Relaxed crystal structures

Fe3InO6 (P-3m1), relaxed in r2SCAN+rVV10:
{"group": "P-3m1", "cell": {"a": 3.259, "c": 12.002}, "sites": [["In", "1a", 0, 0, 0], ["Fe", "1b", 0, 0, 0.5], ["Fe", "2d", "1/3", "2/3", 0.2578], ["O", "2c", 0, 0, 0.2576], ["O", "2d", "1/3", "2/3", 0.0903], ["O", "2d", "1/3", "2/3", 0.4231]]}

FeGa3O6 (P-6m2), relaxed in r2SCAN+rVV10:
{"group": "P-6m2", "cell": {"a": 3.146, "c": 11.931}, "sites": [["Fe", "1c", "1/3", "2/3", 0], ["Ga", "2g", 0, 0, 0.2519], ["Ga", "1f", "2/3", "1/3", 0.5], ["O", "1a", 0, 0, 0], ["O", "1b", 0, 0, 0.5], ["O", "2h", "1/3", "2/3", 0.1718], ["O", "2i", "2/3", "1/3", 0.3319]]}

FeAl3O6 (P-6m2), relaxed in r2SCAN+rVV10:
{"group": "P-6m2", "cell": {"a": 3.055, "c": 11.687}, "sites": [["Fe", "1c", "1/3", "2/3", 0], ["Al", "2g", 0, 0, 0.2562], ["Al", "1f", "2/3", "1/3", 0.5], ["O", "1a", 0, 0, 0], ["O", "1b", 0, 0, 0.5], ["O", "2h", "1/3", "2/3", 0.1775], ["O", "2i", "2/3", "1/3", 0.3355]]}

CoGa3O6 (P-6m2), relaxed in r2SCAN+rVV10:
{"group": "P-6m2", "cell": {"a": 3.132, "c": 11.851}, "sites": [["Co", "1c", "1/3", "2/3", 0], ["Ga", "2g", 0, 0, 0.2492], ["Ga", "1f", "2/3", "1/3", 0.5], ["O", "1a", 0, 0, 0], ["O", "1b", 0, 0, 0.5], ["O", "2h", "1/3", "2/3", 0.1691], ["O", "2i", "2/3", "1/3", 0.3305]]}

Ga3MoO6 (P-3m1), relaxed in r2SCAN+rVV10:
{"group": "P-3m1", "cell": {"a": 3.169, "c": 12.11}, "sites": [["Mo", "1a", 0, 0, 0], ["Ga", "1b", 0, 0, 0.5], ["Ga", "2d", "1/3", "2/3", 0.2569], ["O", "2c", 0, 0, 0.2563], ["O", "2d", "1/3", "2/3", 0.0914], ["O", "2d", "1/3", "2/3", 0.4217]]}

FeGa3O6 (P-6m2), relaxed in PBE0:
{"group": "P-6m2", "cell": {"a": 3.152, "c": 11.974}, "sites": [["Fe", "1c", "1/3", "2/3", 0], ["Ga", "2g", 0, 0, 0.2525], ["Ga", "1f", "2/3", "1/3", 0.5], ["O", "1e", "2/3", "1/3", 0], ["O", "1b", 0, 0, 0.5], ["O", "2h", "1/3", "2/3", 0.1722], ["O", "2i", "2/3", "1/3", 0.332]]}

FeGa3O6 (R3m), relaxed in r2SCAN+rVV10:
{"group": "R3m", "cell": {"a": 3.068, "c": 39.398}, "sites": [["Fe", "3a", 0, 0, 0.3333], ["Ga", "3a", 0, 0, 0.0772], ["Ga", "3a", 0, 0, 0.5025], ["Ga", "3a", 0, 0, 0.9124], ["O", "3a", 0, 0, 0.6547], ["O", "3a", 0, 0, 0.3805], ["O", "3a", 0, 0, 0.764], ["O", "3a", 0, 0, 0.1562], ["O", "3a", 0, 0, 0.5489], ["O", "3a", 0, 0, 0.2656]]}

FeGa3O6 (C2/c), relaxed in r2SCAN+rVV10:
{"group": "C2/c", "cell": {"a": 9.541, "b": 8.706, "c": 5.163, "beta": 99.16}, "sites": [["Fe", "4e", 0, 0.2246, 0.25], ["Ga", "4e", 0, 0.5909, 0.25], ["Ga", "8f", 0.1947, 0.0966, 0.7985], ["O", "8f", 0.1086, 0.4156, 0.1165], ["O", "8f", 0.1116, 0.2559, 0.605], ["O", "8f", 0.1341, 0.0826, 0.1213]]}
